Relaxed crystal structures

Mn4Bi3Sb (P-6m2), relaxed in r2SCAN:
{"group": "P-6m2", "cell": {"a": 4.258, "c": 12.073}, "sites": [["Mn", "2g", 0, 0, 0.1193], ["Mn", "2g", 0, 0, 0.3732], ["Sb", "1c", "1/3", "2/3", 0], ["Bi", "1d", "1/3", "2/3", 0.5], ["Bi", "2i", "2/3", "1/3", 0.2473]]}

Mn4Bi3As (P-6m2), relaxed in r2SCAN:
{"group": "P-6m2", "cell": {"a": 4.11, "c": 12.393}, "sites": [["Mn", "2g", 0, 0, 0.1058], ["Mn", "2g", 0, 0, 0.3703], ["As", "1c", "1/3", "2/3", 0], ["Bi", "1d", "1/3", "2/3", 0.5], ["Bi", "2i", "2/3", "1/3", 0.2442]]}

Mn4PbSb3 (P-6m2), relaxed in r2SCAN:
{"group": "P-6m2", "cell": {"a": 4.148, "c": 11.83}, "sites": [["Mn", "2g", 0, 0, 0.1292], ["Mn", "2g", 0, 0, 0.3765], ["Pb", "1c", "1/3", "2/3", 0], ["Sb", "1d", "1/3", "2/3", 0.5], ["Sb", "2i", "2/3", "1/3", 0.2506]]}
